Relaxed point defects in MgHg2CdS4 (I-42m)

Each is one defect in a periodic cell, named by the atoms that it adds and removes. Nearby atoms may have rearranged, and its site needn't be the most stable one. Unless it was free, the lattice is the bulk crystal's, which may come from another functional.

One interstitial Cu atom (Cd8CuHg16Mg8S32), relaxed in r2SCAN+rVV10 with the lattice free:
65
Lattice="-11.7074 -0.0359 0 -0.036 -11.7177 0 17.5071 -17.5226 11.6549" pbc="T T T"
S -1.411 -13.173 1.3
S -7.329 -13.078 1.328
S -4.471 -10.244 1.291
S -7.243 -7.328 1.291
S -4.385 -4.495 1.328
S 1.404 -4.364 1.3
Cu -5.839 -2.928 1.336
S 1.437 -10.302 1.402
S -1.444 -7.235 1.402
Hg -2.844 -11.602 2.65
Hg 2.838 -5.935 2.65
Hg -0.021 -14.627 2.889
Hg -5.857 -8.786 2.875
Hg -0.003 -8.768 2.888
Hg 2.863 -11.652 3.048
Hg -2.87 -5.885 3.048
Hg 5.832 -14.609 3.957
S -1.509 -16.016 4.436
S 1.467 -13.239 4.436
S -1.534 -10.218 4.357
S 4.383 -10.163 4.423
S -4.389 -7.374 4.423
S 1.528 -7.319 4.357
S 4.15 -16.216 4.476
S -4.193 -13.039 4.476
Cd 0.006 -17.557 5.793
Cd -0.048 -11.697 5.793
Mg -2.926 -8.795 5.785
Mg 2.92 -8.742 5.785
Cd 5.785 -17.632 5.899
Mg 2.844 -14.654 5.878
Mg -2.887 -14.6 5.878
Cd 5.88 -11.587 5.899
S 1.439 -21.893 7.139
S 10.189 -19.043 7.139
S 7.301 -16.012 7.142
S 4.363 -13.206 7.142
S 7.359 -21.844 7.26
S 4.27 -19.093 7.26
S 1.454 -16.08 7.252
S 10.21 -13.139 7.252
Hg 2.869 -23.398 8.614
Hg 8.76 -17.538 8.614
Hg 11.668 -20.45 8.692
Hg 5.832 -14.609 8.725
Hg 8.725 -23.397 8.78
Hg 5.814 -20.468 8.779
Hg 2.904 -17.539 8.78
Hg 11.686 -14.591 8.757
S 7.209 -24.835 10.25
S 13.117 -24.788 10.169
S 4.374 -22.025 10.179
S 10.255 -21.938 10.233
S 13.082 -18.962 10.233
S 7.255 -18.912 10.179
S 4.42 -16.102 10.25
S 10.219 -16.112 10.169
Cd 8.706 -26.371 11.614
Cd 14.594 -26.247 11.614
Mg 5.775 -23.403 11.62
Mg 11.687 -23.406 11.567
Cd 14.609 -20.488 11.581
Cd 8.727 -20.412 11.581
Mg 5.854 -17.533 11.62
Mg 11.649 -17.495 11.567

One Hg vacancy (Cd8Hg15Mg8S32), relaxed in r2SCAN+rVV10:
63
Lattice="-11.6784 0 0 0 -11.6784 0 17.5177 17.5177 11.5506" pbc="T T T"
Mg -5.829 -5.813 0.04
Cd -8.717 -2.935 0.049
Cd -2.961 -2.904 0.049
Mg -5.849 -0.026 0.04
S 0.733 -9.526 1.292
S -0.733 -7.992 1.292
S -7.433 -7.094 1.401
S 1.58 -4.607 1.413
S -1.58 -1.232 1.413
S -4.246 1.254 1.401
S -4.297 -4.541 1.478
S -7.381 -1.299 1.478
Hg 0 -2.92 2.108
Hg -5.839 2.92 2.111
Hg -5.839 -2.92 2.56
Hg 2.886 -5.909 3.528
Hg -2.886 0.07 3.528
Hg -3.048 -5.728 3.663
Hg 3.048 -0.111 3.663
S -1.337 -4.185 4.271
S 1.337 -1.654 4.271
S -1.318 1.702 4.337
S 4.498 1.676 4.277
S 1.318 4.138 4.337
S -4.498 4.163 4.277
S 4.445 -4.244 4.426
S -4.445 -1.595 4.426
Cd -0.013 0.046 5.691
Mg -2.894 2.92 5.722
Mg 2.894 2.919 5.722
Cd 0.013 5.793 5.691
Mg -2.848 -2.908 5.773
Cd 5.858 0.086 5.794
Cd 5.821 5.753 5.794
Mg 2.848 8.748 5.773
S 7.41 7.264 7.092
S 4.269 10.253 7.092
S 1.571 1.424 7.161
S 7.333 1.593 7.186
S 4.345 4.247 7.186
S 10.108 4.415 7.161
S 1.415 7.339 7.161
S 10.263 10.179 7.161
Hg 11.678 2.92 8.462
Hg 5.839 8.759 8.459
Hg 2.78 5.716 8.564
Hg 8.899 11.802 8.564
Hg 5.839 2.92 8.823
Hg 8.736 5.851 8.783
Hg 11.678 8.759 8.774
Hg 2.942 11.667 8.783
S 4.385 7.207 9.872
S 7.293 10.311 9.872
S 13.024 4.356 10.155
S 10.333 13.161 10.155
S 7.22 4.485 10.332
S 10.193 7.315 10.306
S 13.163 10.203 10.306
S 4.458 13.032 10.332
Mg 17.365 6.03 11.529
Cd 14.768 8.616 11.514
Cd 8.589 8.901 11.514
Mg 5.992 11.487 11.529

One interstitial H atom (Cd6HHg12Mg6S24, charge +1), loosely relaxed in r2SCAN+rVV10:
49
Lattice="2.9196 -8.7588 -5.7753 2.9196 8.7588 -5.7753 8.7588 -2.9196 5.7753" pbc="T T T"
Hg 5.844 -2.915 -8.794
Hg 5.674 3.134 -8.449
Hg 9.205 -0.379 -8.192
S 4.329 -4.251 -7.216
S 7.305 -1.544 -7.139
S 4.323 1.485 -7.148
Cd 5.883 -5.707 -5.887
Cd 5.815 5.855 -5.76
Mg 8.744 -2.942 -5.73
Cd 5.86 0.034 -5.747
Mg 8.736 2.927 -5.749
S 4.093 -7.057 -4.571
S 7.327 -4.335 -4.36
S 13.171 -4.29 -4.422
S 4.34 -1.473 -4.407
S 10.164 -1.473 -4.409
S 7.359 1.505 -4.37
S 4.364 4.309 -4.403
H 4.902 -7.822 -3.781
Hg 8.836 -5.815 -2.934
Hg 5.845 -2.859 -2.904
Hg 11.65 -2.902 -2.911
Hg 2.916 0.016 -2.911
Hg 5.869 2.91 -2.856
Hg 8.778 0.002 -2.843
S 10.228 -10.198 -1.422
S 4.461 -4.362 -1.352
S 10.248 -4.379 -1.388
S 1.43 -1.391 -1.381
S 7.235 -1.382 -1.371
S 4.399 1.437 -1.388
S 10.283 1.436 -1.379
S 7.253 4.46 -1.381
S 7.326 -7.185 -1.339
Mg 11.687 -5.781 -0.028
Cd 8.746 -2.881 -0.009
Mg 11.673 0 0.003
Mg 5.834 0.054 -0.007
Cd 8.767 2.944 -0.027
Cd 8.813 -8.726 0.078
S 10.275 -7.168 1.389
S 7.26 -4.408 1.36
S 4.429 -1.397 1.367
S 10.254 -1.403 1.376
S 7.276 1.435 1.354
Hg 8.735 -5.788 2.903
Hg 5.873 -2.949 2.875
Hg 8.783 0.028 2.872
Mg 8.685 -2.924 5.672

One interstitial H atom (Cd6HHg12Mg6S24, charge -1), loosely relaxed in r2SCAN+rVV10:
49
Lattice="2.9196 -8.7588 -5.7753 2.9196 8.7588 -5.7753 8.7588 -2.9196 5.7753" pbc="T T T"
Hg 5.668 -3.167 -8.911
Hg 8.669 -0.115 -8.597
Hg 5.768 2.851 -8.571
S 7.188 -1.647 -7.247
S 4.301 -4.379 -7.052
S 4.204 1.639 -7.004
Mg 8.735 -2.947 -5.863
Cd 5.787 -0.013 -5.878
Mg 2.946 -8.693 -5.782
Cd 11.67 -0.012 -5.776
Cd 5.849 -5.844 -5.718
S 10.134 -1.533 -4.459
S 7.326 1.452 -4.478
S 7.381 -4.334 -4.393
S 4.318 -1.477 -4.397
S 4.632 4.288 -4.392
S 4.347 -7.331 -4.331
S 13.175 -4.105 -4.346
Hg 5.861 -2.898 -2.952
Hg 8.757 -0.015 -2.959
Hg 8.754 -5.864 -2.856
Hg 2.913 0.025 -2.869
Hg 11.678 -2.773 -2.817
Hg 6.006 2.868 -2.806
Hg 8.713 5.774 -2.827
S 10.276 1.435 -1.56
S 4.465 -4.42 -1.453
S 10.246 -10.264 -1.4
S 7.224 -7.294 -1.397
S 10.26 -4.406 -1.391
S 1.415 -1.418 -1.371
S 7.246 -1.387 -1.406
S 4.424 1.426 -1.369
S 7.362 4.325 -1.254
Mg 5.828 -5.847 -0.027
Mg 11.663 -5.822 0.01
Cd 3.017 -2.887 -0.043
Cd 8.743 -2.902 -0.029
Mg 5.833 0.005 0.011
Mg 11.521 0.294 0.225
Cd 8.995 2.811 0.18
S 7.226 -4.401 1.346
H 10.39 1.592 1.345
S 10.286 -7.289 1.368
S 4.451 -1.406 1.423
S 10.235 -1.444 1.396
S 7.223 1.417 1.395
Hg 8.801 -5.802 2.793
Hg 8.748 0.01 2.904

One interstitial Ag atom (AgCd6Hg12Mg6S24, charge +1), relaxed in r2SCAN+rVV10:
49
Lattice="2.9196 -8.7588 -5.7753 2.9196 8.7588 -5.7753 8.7588 -2.9196 5.7753" pbc="T T T"
Hg 5.878 -2.904 -8.671
Hg 8.734 -0.008 -8.682
Hg 5.857 2.904 -8.643
S 4.369 -4.303 -7.159
S 7.349 -1.497 -7.151
S 4.355 1.496 -7.162
Cd 5.823 -5.846 -5.775
Mg 8.767 -2.912 -5.79
Mg 14.589 -2.911 -5.77
Cd 5.849 -0.001 -5.784
Cd 11.68 -0.012 -5.777
Mg 2.981 2.913 -5.776
Mg 8.75 2.903 -5.782
Cd 5.837 5.826 -5.766
S 4.331 -7.337 -4.401
S 7.359 -4.349 -4.428
S 13.202 -4.335 -4.383
S 4.315 -1.492 -4.427
S 10.199 -1.532 -4.396
S 7.319 1.517 -4.395
S 4.345 4.337 -4.385
Hg 5.735 -3.032 -3.017
Hg 8.78 0.009 -3.014
Hg 11.723 -2.915 -2.888
Hg 5.848 2.943 -2.889
Hg 8.644 -5.739 -2.756
Hg 3.027 -0.11 -2.755
S 10.245 -10.283 -1.39
S 7.234 -7.29 -1.372
S 4.423 -4.423 -1.376
S 10.288 -4.408 -1.393
S 7.172 -1.461 -1.442
S 1.399 -1.43 -1.359
S 4.428 1.454 -1.386
S 10.342 1.472 -1.427
S 7.255 4.435 -1.394
Mg 11.668 -5.851 -0.017
Cd 8.748 -2.978 -0.006
Mg 5.776 0.003 0.002
Ag 8.757 0.001 -0.006
Cd 8.759 2.993 0.005
S 10.287 -7.289 1.364
S 7.219 -4.42 1.376
S 10.332 -1.473 1.427
S 4.398 -1.418 1.379
S 7.184 1.468 1.43
Hg 8.87 -5.74 2.748
Hg 5.812 -2.904 2.875
Hg 8.773 0.008 3.017

One interstitial Ag atom (AgCd6Hg12Mg6S24, charge -1), relaxed in r2SCAN+rVV10:
49
Lattice="2.9196 -8.7588 -5.7753 2.9196 8.7588 -5.7753 8.7588 -2.9196 5.7753" pbc="T T T"
Mg 5.912 -0.029 -11.492
Hg 5.918 -2.851 -8.683
Hg 5.819 2.884 -8.684
S 4.346 1.488 -7.165
S 4.414 -4.159 -7.054
S 7.4 -1.479 -7.126
Cd 5.873 0.026 -5.785
Mg 2.965 2.934 -5.811
Cd 5.85 -5.766 -5.71
Mg 8.773 -2.885 -5.722
S 4.378 -7.322 -4.384
S 7.374 -4.299 -4.355
S 13.194 -4.322 -4.372
S 4.359 -1.456 -4.405
S 10.205 -1.487 -4.372
S 7.388 1.521 -4.415
S 4.34 4.384 -4.439
Hg 2.782 -0.096 -2.964
Hg 5.79 2.875 -3.001
Hg 5.864 -8.755 -2.893
Hg 8.778 -5.842 -2.872
Hg 11.644 -2.958 -2.866
Hg 5.802 -2.935 -2.915
Hg 8.726 -0.05 -2.892
Hg 11.657 2.871 -2.907
Hg 8.585 5.458 -2.788
S 4.21 1.524 -1.539
S 7.309 -7.295 -1.369
S 4.457 -4.476 -1.399
S 1.395 -1.464 -1.371
S 7.147 -1.348 -1.392
S 10.259 1.382 -1.395
S 10.191 -4.366 -1.337
S 10.283 -10.339 -1.248
S 7.11 4.246 -1.23
Mg 5.672 0.196 -0.234
Cd 2.969 -2.961 -0.07
Cd 8.819 -8.763 0.044
Mg 5.896 -5.86 -0.029
Mg 11.638 -5.737 0.031
Cd 8.666 -2.816 -0.002
Cd 8.844 2.877 0.042
S 4.373 -1.31 1.236
S 10.285 -1.39 1.309
S 7.169 1.441 1.294
S 10.309 -7.226 1.385
S 7.291 -4.443 1.356
Ag 6.672 -0.883 2.173
Hg 9.081 0.063 3.052

One interstitial B atom (BCd6Hg12Mg6S24, charge +3), loosely relaxed in r2SCAN+rVV10:
49
Lattice="2.9196 -8.7588 -5.7753 2.9196 8.7588 -5.7753 8.7588 -2.9196 5.7753" pbc="T T T"
Hg 5.898 -2.894 -8.746
Hg 8.653 -0.072 -8.735
Hg 5.933 2.859 -8.519
S 7.316 -1.505 -7.152
S 4.479 -4.245 -7.094
S 4.333 1.516 -7.136
Cd 5.861 -5.884 -5.759
Mg 8.766 -2.89 -5.824
Mg 14.582 -2.888 -5.756
Cd 5.825 -0.013 -5.815
Cd 11.701 -0.023 -5.771
Mg 8.744 2.849 -5.817
Mg 2.958 2.92 -5.766
Cd 5.812 5.78 -5.771
S 4.323 -7.311 -4.402
S 7.448 -4.392 -4.41
S 10.23 -1.57 -4.432
S 4.246 -1.427 -4.394
S 7.252 1.543 -4.449
S 4.34 4.312 -4.394
S 13.219 -4.28 -4.348
Hg 5.609 -3.174 -3.285
Hg 8.782 0.029 -3.271
Hg 11.737 -2.862 -2.875
Hg 5.89 2.989 -2.897
Hg 8.517 -5.645 -2.534
Hg 3.123 -0.279 -2.461
S 10.222 -10.313 -1.391
S 7.216 -7.374 -1.401
S 4.51 -4.354 -1.385
S 10.34 -4.441 -1.403
S 1.293 -1.513 -1.365
S 4.467 1.469 -1.403
S 7.246 4.492 -1.438
S 7.616 -1.113 -1.139
S 9.891 1.142 -1.142
Mg 11.674 -5.891 0.004
Cd 8.732 -3.121 0.009
Mg 5.808 0.047 0.033
B 8.76 0.014 0.014
Cd 8.775 3.172 -0.012
S 9.883 -1.133 1.156
S 7.648 1.166 1.162
S 4.364 -1.393 1.302
S 10.334 -7.361 1.405
S 7.136 -4.463 1.406
Hg 8.968 -5.661 2.506
Hg 5.756 -2.797 2.83
Hg 8.802 0.06 3.3

One interstitial B atom (BCd6Hg12Mg6S24, charge +1), loosely relaxed in r2SCAN+rVV10:
49
Lattice="2.9196 -8.7588 -5.7753 2.9196 8.7588 -5.7753 8.7588 -2.9196 5.7753" pbc="T T T"
Hg 6.018 -2.953 -8.702
Hg 8.671 -0.135 -8.721
S 4.496 -4.344 -7.12
S 4.289 1.864 -7.066
S 7.255 -1.385 -7.049
S 3.65 6.175 -6.534
Mg 3 3.673 -5.932
Cd 5.913 -6.005 -5.805
Mg 3.059 -2.889 -5.835
Mg 8.747 -2.835 -5.815
Cd 5.693 0.176 -5.752
Mg 2.999 8.449 -5.816
Cd 5.979 5.621 -5.705
S 4.318 -7.461 -4.473
S 7.468 -4.438 -4.453
S 10.28 -1.533 -4.444
S 4.252 -1.348 -4.375
S 7.233 1.698 -4.438
S 13.2 -4.238 -4.132
S 4.548 4.18 -4.109
Hg 5.64 -3.08 -3.432
Hg 8.741 0.069 -3.434
Hg 3.028 -5.899 -2.922
Hg 11.822 -2.662 -2.731
Hg 2.099 -0.157 -2.748
Hg 8.591 -5.616 -2.546
Hg 5.852 2.738 -2.439
S 4.602 -4.4 -1.508
S 4.264 1.158 -1.459
S 10.36 -10.435 -1.351
S 7.301 -7.394 -1.439
S 10.382 -4.367 -1.408
S 7.267 4.533 -1.377
S 9.635 1.347 -1.274
S 7.585 -1.095 -1.215
Mg 5.89 -5.906 -0.09
B 8.655 0.15 -0.128
Cd 8.908 -8.802 -0.045
Cd 8.839 -2.985 0.038
Mg 5.735 -0.029 -0.022
Cd 8.705 3.26 0.205
S 9.977 -0.848 0.902
S 7.527 1.15 1.15
S 10.411 -7.271 1.274
S 7.278 -4.477 1.31
S 4.429 -1.486 1.385
Hg 9.231 -5.462 2.583
Hg 5.912 -2.949 2.83
Hg 9.005 -0.197 3.173

One interstitial Zn atom (Cd6Hg12Mg6S24Zn), loosely relaxed in r2SCAN+rVV10:
49
Lattice="2.9196 -8.7588 -5.7753 2.9196 8.7588 -5.7753 8.7588 -2.9196 5.7753" pbc="T T T"
Hg 8.737 -0.053 -8.661
Hg 5.654 -2.909 -8.616
S 4.552 1.285 -7.384
S 7.316 -1.604 -7.231
S 4.291 -4.325 -6.871
Mg 3.213 2.652 -6.049
Mg 2.958 -8.671 -5.828
Mg 8.774 -2.911 -5.796
Cd 5.943 -0.069 -5.758
Cd 5.946 -5.793 -5.689
Cd 11.689 0.008 -5.739
Mg 2.885 -2.835 -5.62
S 13.151 -4.208 -4.52
S 4.325 4.236 -4.549
S 4.423 -7.354 -4.424
S 10.146 -1.472 -4.392
S 7.4 1.48 -4.384
S 7.401 -4.258 -4.328
S 4.352 -1.413 -4.325
Hg 3.041 -5.811 -2.966
Hg 11.576 -3.001 -2.951
Hg 5.787 2.875 -3.002
Hg 5.818 -2.894 -2.879
Hg 8.682 -5.814 -2.771
Hg 8.736 -0.03 -2.813
Hg 2.898 0.074 -2.837
Hg 11.636 2.873 -2.803
S 7.188 4.448 -1.494
S 10.214 -10.256 -1.422
S 7.22 -7.304 -1.352
S 4.451 -4.423 -1.372
S 1.407 -1.391 -1.4
S 4.436 1.472 -1.377
S 10.253 -4.406 -1.321
S 7.233 -1.407 -1.318
S 10.291 1.347 -1.22
Mg 5.864 -5.833 0.018
Cd 2.902 -2.919 -0.041
Mg 5.802 0.032 0.009
Cd 8.613 3.067 -0.009
Cd 8.784 -2.855 0.053
S 4.398 -1.422 1.348
S 10.387 -1.328 1.31
Zn 10.332 1.224 1.318
S 10.237 -7.252 1.447
S 7.306 -4.435 1.395
S 7.131 1.516 1.384
Hg 5.825 -2.937 2.797
Hg 8.613 0.16 3.07

One interstitial Zn atom (Cd6Hg12Mg6S24Zn, charge +1, atomic moments summing to 0.6 μB), loosely relaxed in r2SCAN+rVV10:
49
Lattice="2.9196 -8.7588 -5.7753 2.9196 8.7588 -5.7753 8.7588 -2.9196 5.7753" pbc="T T T"
Hg 5.722 -2.832 -8.582
S 4.573 1.273 -7.394
S 7.367 -1.559 -7.208
S 4.322 -4.318 -7.007
Mg 3.21 2.624 -6.076
Mg 2.939 -8.715 -5.791
Mg 8.77 -2.921 -5.77
Cd 5.783 5.845 -5.793
Cd 5.921 -5.803 -5.716
Mg 2.893 -2.863 -5.67
Cd 5.942 -0.068 -5.736
Cd 11.666 0.012 -5.729
S 13.149 -4.322 -4.495
S 4.227 4.254 -4.513
S 4.397 -7.345 -4.434
S 10.148 -1.479 -4.37
S 7.389 1.502 -4.374
S 7.361 -4.272 -4.334
S 4.342 -1.442 -4.343
Hg 3.049 -5.784 -2.965
Hg 5.778 2.893 -2.992
Hg 5.844 -8.756 -2.898
Hg 11.593 -3 -2.948
Hg 8.695 -5.787 -2.792
Hg 5.805 -2.893 -2.847
Hg 8.708 -0.034 -2.824
Hg 2.943 0.061 -2.828
Hg 11.67 2.905 -2.813
S 7.176 4.47 -1.506
S 10.193 -10.289 -1.378
S 7.242 -7.279 -1.361
S 1.41 -1.375 -1.397
S 4.453 1.471 -1.368
S 4.42 -4.413 -1.339
S 10.258 -4.396 -1.323
S 7.236 -1.411 -1.312
S 10.299 1.344 -1.228
Cd 8.596 3.046 -0.087
Mg 5.866 -5.826 0.014
Mg 5.817 0.026 0.025
Cd 8.785 -2.855 0.059
S 4.383 -1.416 1.349
S 10.372 -1.291 1.34
Zn 10.361 1.178 1.28
S 10.24 -7.253 1.433
S 7.31 -4.434 1.403
S 7.204 1.495 1.398
Hg 5.827 -2.92 2.775
Hg 8.565 0.115 3.101

One interstitial Zn atom (Cd12Hg24Mg12S48Zn, charge +2), relaxed in r2SCAN+rVV10:
97
Lattice="-8.7588 -8.7588 -5.7753 8.7588 -8.7588 -5.7753 5.8392 -5.8392 11.5506" pbc="T T T"
Mg 0.005 -17.483 -11.511
S 1.423 -16.058 -10.132
Hg -0.054 -14.588 -8.624
S -4.319 -13.191 -7.151
S 1.513 -18.999 -7.116
S 1.479 -13.186 -7.147
Mg 2.848 -14.607 -5.759
Cd -5.778 -11.683 -5.757
Cd -0.037 -11.698 -5.777
Cd 5.855 -11.535 -5.763
S 4.32 -19.045 -4.368
S 1.47 -16.025 -4.376
S 4.429 -13.255 -4.418
S -1.51 -13.206 -4.383
S -4.283 -10.177 -4.362
S 1.513 -10.214 -4.418
S -1.446 -7.409 -4.409
S 4.323 -7.346 -4.395
S 7.375 -10.144 -4.347
Hg -2.935 -5.841 -3.21
Hg -5.963 -8.908 -3.02
Hg 2.848 -17.561 -2.919
Hg -0.068 -14.65 -2.87
Hg -2.914 -11.748 -2.855
Hg 8.813 -11.661 -2.904
Hg 0.052 -8.796 -2.86
Hg 5.831 -8.718 -2.896
Hg 2.953 -5.859 -2.852
Hg 2.774 -11.556 -2.727
Hg 5.836 -14.614 -2.541
S 4.347 -16.173 -1.35
S 1.411 -13.165 -1.385
S -1.375 -10.32 -1.399
S 4.461 -10.282 -1.393
S 1.448 -7.293 -1.374
S 7.242 -7.268 -1.364
S 7.319 -13.044 -1.345
S -4.328 -7.195 -1.332
S -1.492 -4.501 -1.343
Mg 5.83 -17.529 0.019
Cd 8.767 -14.608 0.039
Mg -0.006 -11.751 0.006
Mg 5.839 -11.691 0.035
Cd -2.888 -8.916 0.006
Cd 2.967 -8.777 0.007
Cd 8.724 -8.763 0.029
Mg 5.831 -5.854 0.014
Zn -2.91 -5.843 0.016
Mg 0.093 -5.844 0.005
Cd 2.887 -14.641 0.055
S 1.409 -10.281 1.339
S 4.419 -18.949 1.388
S 1.373 -16.133 1.422
S 7.239 -16.101 1.38
S -1.419 -13.147 1.398
S 4.412 -13.121 1.378
S 10.26 -13.088 1.394
S 7.246 -10.274 1.408
S 4.448 -7.289 1.401
S -1.486 -7.186 1.359
S 1.453 -4.405 1.392
Hg 2.926 -17.528 2.879
Hg 8.698 -17.498 2.936
Hg -0.004 -14.621 2.943
Hg 5.828 -14.609 2.901
Hg 11.66 -14.549 2.917
Hg -2.944 -11.753 2.859
Hg 2.915 -11.702 2.865
Hg 8.748 -11.692 2.902
Hg 5.849 -8.791 2.932
Hg 2.966 -5.842 2.85
Hg 0.149 -8.93 3.021
S 4.324 -16.027 4.391
S 10.154 -15.997 4.383
S 1.489 -13.165 4.406
S 7.329 -13.193 4.392
S 13.179 -13.185 4.423
S -1.559 -10.177 4.357
S 4.29 -10.186 4.398
S 10.154 -10.192 4.41
S 7.322 -7.374 4.441
S 1.495 -7.306 4.367
S 4.324 -4.356 4.415
Cd -0.043 -11.658 5.746
Cd 5.821 -11.677 5.74
Mg 2.917 -14.595 5.753
Mg 8.751 -14.594 5.774
Cd 11.667 -11.676 5.783
Mg 8.738 -8.802 5.81
Mg 2.897 -8.737 5.758
Cd 5.804 -5.87 5.801
Mg 2.923 -2.931 5.788
S 1.427 -10.112 7.129
S 7.318 -10.23 7.193
S 4.285 -7.352 7.198
Hg 5.979 -8.61 8.551
S 7.247 -7.27 10.243

One interstitial O atom (Cd6Hg12Mg6OS24, charge -2), relaxed in r2SCAN+rVV10:
49
Lattice="2.9196 -8.7588 -5.7753 2.9196 8.7588 -5.7753 8.7588 -2.9196 5.7753" pbc="T T T"
Hg 5.898 -2.94 -8.685
Hg 5.932 2.954 -8.525
S 4.621 -4.345 -7.087
S 7.382 -1.51 -7.149
S 4.381 1.511 -7.119
Mg 8.829 -2.894 -5.763
Cd 5.812 -0.077 -5.76
Cd 6.005 -5.879 -5.699
Mg 8.73 2.938 -5.731
S 4.22 -1.633 -4.552
S 10.308 -1.346 -4.591
S 4.4 4.351 -4.461
S 4.342 -7.3 -4.386
S 13.213 -4.342 -4.382
S 7.3 1.491 -4.39
S 7.528 -4.38 -4.326
Hg 5.85 -2.908 -3.108
Hg 2.886 -0.025 -3.133
Hg 11.675 -2.759 -3.012
Hg 8.863 -0.029 -2.984
Hg 5.838 -8.72 -2.868
Hg 5.812 2.902 -2.855
Hg 8.967 -5.866 -2.752
O 10.301 -7.167 -1.463
S 7.243 -1.403 -1.532
S 4.363 1.343 -1.486
S 10.304 -10.404 -1.39
S 7.115 -7.195 -1.382
S 4.543 -4.323 -1.367
S 1.489 -1.345 -1.381
S 10.291 1.426 -1.422
S 7.255 4.454 -1.446
S 10.347 -4.072 -1.343
Mg 11.433 -6.077 -0.324
Cd 9.021 -8.491 -0.223
Mg 5.84 -0.012 -0.134
Cd 8.793 2.963 -0.064
Cd 2.972 -2.875 -0.04
Cd 8.735 -2.75 0.015
Mg 0.043 -0.01 0.026
Mg 11.679 0.01 -0.005
S 7.237 1.436 1.12
S 7.298 -4.399 1.35
S 4.444 -1.36 1.357
S 10.188 -1.246 1.456
S 10.347 -7.222 1.609
Hg 5.866 -2.877 2.842
Hg 8.801 -5.756 2.914
Hg 8.644 0.229 2.987

One interstitial O atom (Cd6Hg12Mg6OS24, charge +2, atomic moments summing to 1.4 μB), loosely relaxed in r2SCAN+rVV10:
49
Lattice="2.9196 -8.7588 -5.7753 2.9196 8.7588 -5.7753 8.7588 -2.9196 5.7753" pbc="T T T"
Hg 5.723 -2.916 -8.672
Hg 8.454 0.27 -8.25
S 4.397 1.537 -7.161
S 4.365 -4.366 -7.127
S 7.275 -1.563 -7.096
Cd 5.628 5.569 -6.032
Cd 5.938 -5.8 -5.775
Mg 2.956 -2.92 -5.781
Mg 2.994 -8.713 -5.74
Mg 8.793 -2.902 -5.731
Cd 5.812 0.027 -5.716
S 4.453 -7.323 -4.383
S 7.379 -4.31 -4.364
S 13.219 -4.254 -4.386
S 4.347 -1.505 -4.379
S 10.248 -1.506 -4.4
S 7.42 1.481 -4.418
S 4.295 4.317 -4.341
Hg 5.871 2.849 -2.997
Hg 2.962 -5.834 -2.901
Hg 8.82 -5.788 -2.913
Hg 5.897 -2.84 -2.905
Hg 2.977 0.018 -2.879
Hg 8.894 0.019 -2.903
Hg 11.693 -2.904 -2.821
Hg 9.112 5.501 -2.472
S 10.366 -10.193 -1.38
S 7.346 -7.211 -1.363
S 4.52 -4.408 -1.407
S 10.296 -4.421 -1.366
S 1.452 -1.378 -1.383
S 7.345 -1.383 -1.424
S 4.468 1.444 -1.404
S 10.313 1.479 -1.388
S 7.209 4.374 -1.374
Mg 6.042 0.155 -0.122
Cd 8.805 -8.759 0.021
Mg 5.899 -5.811 0.031
Cd 8.816 -2.879 -0.026
Mg 11.683 -0.005 -0.022
Cd 8.841 2.966 0.034
O 4.928 -0.844 1.124
S 10.319 -7.262 1.383
S 7.313 -4.367 1.386
S 10.323 -1.437 1.375
S 7.352 1.483 1.401
S 3.993 -1.823 1.804
Hg 8.834 -5.855 2.845
Hg 8.869 0.03 2.809

One interstitial O atom (Cd6Hg12Mg6OS24, charge +1, atomic moments summing to 0.7 μB), loosely relaxed in r2SCAN+rVV10:
49
Lattice="2.9196 -8.7588 -5.7753 2.9196 8.7588 -5.7753 8.7588 -2.9196 5.7753" pbc="T T T"
Hg 5.762 -2.96 -8.66
Hg 8.52 0.176 -8.288
S 4.387 1.523 -7.172
S 4.346 -4.376 -7.116
S 7.262 -1.58 -7.076
Cd 5.924 -5.818 -5.762
Mg 2.944 -2.914 -5.783
Cd 5.755 5.727 -5.837
Mg 3.004 -8.732 -5.742
Mg 8.788 -2.924 -5.735
Cd 5.804 0.018 -5.717
S 4.446 -7.345 -4.365
S 7.368 -4.318 -4.358
S 13.244 -4.269 -4.37
S 4.328 -1.507 -4.372
S 10.24 -1.514 -4.415
S 7.4 1.497 -4.426
S 4.273 4.31 -4.383
Hg 5.85 2.896 -3.002
Hg 2.967 -5.825 -2.899
Hg 8.821 -5.814 -2.928
Hg 5.863 -2.875 -2.89
Hg 2.957 0.004 -2.855
Hg 8.863 0.017 -2.926
Hg 11.696 -2.914 -2.84
Hg 9.012 5.577 -2.535
S 10.364 -10.217 -1.37
S 7.334 -7.211 -1.365
S 4.466 -4.401 -1.387
S 10.281 -4.42 -1.37
S 1.446 -1.404 -1.377
S 7.34 -1.396 -1.441
S 4.459 1.462 -1.421
S 10.316 1.456 -1.416
S 7.213 4.345 -1.349
Mg 6.068 0.192 -0.159
Cd 8.803 -8.764 0.002
Mg 5.874 -5.807 0.004
Cd 8.791 -2.889 -0.014
Mg 11.676 -0.019 -0.04
Cd 8.883 2.968 0.019
O 5.054 -0.766 1.136
S 10.307 -7.264 1.372
S 7.277 -4.374 1.386
S 10.31 -1.442 1.371
S 7.386 1.501 1.387
S 4.107 -1.751 1.829
Hg 8.835 -5.833 2.844
Hg 8.845 0.011 2.819
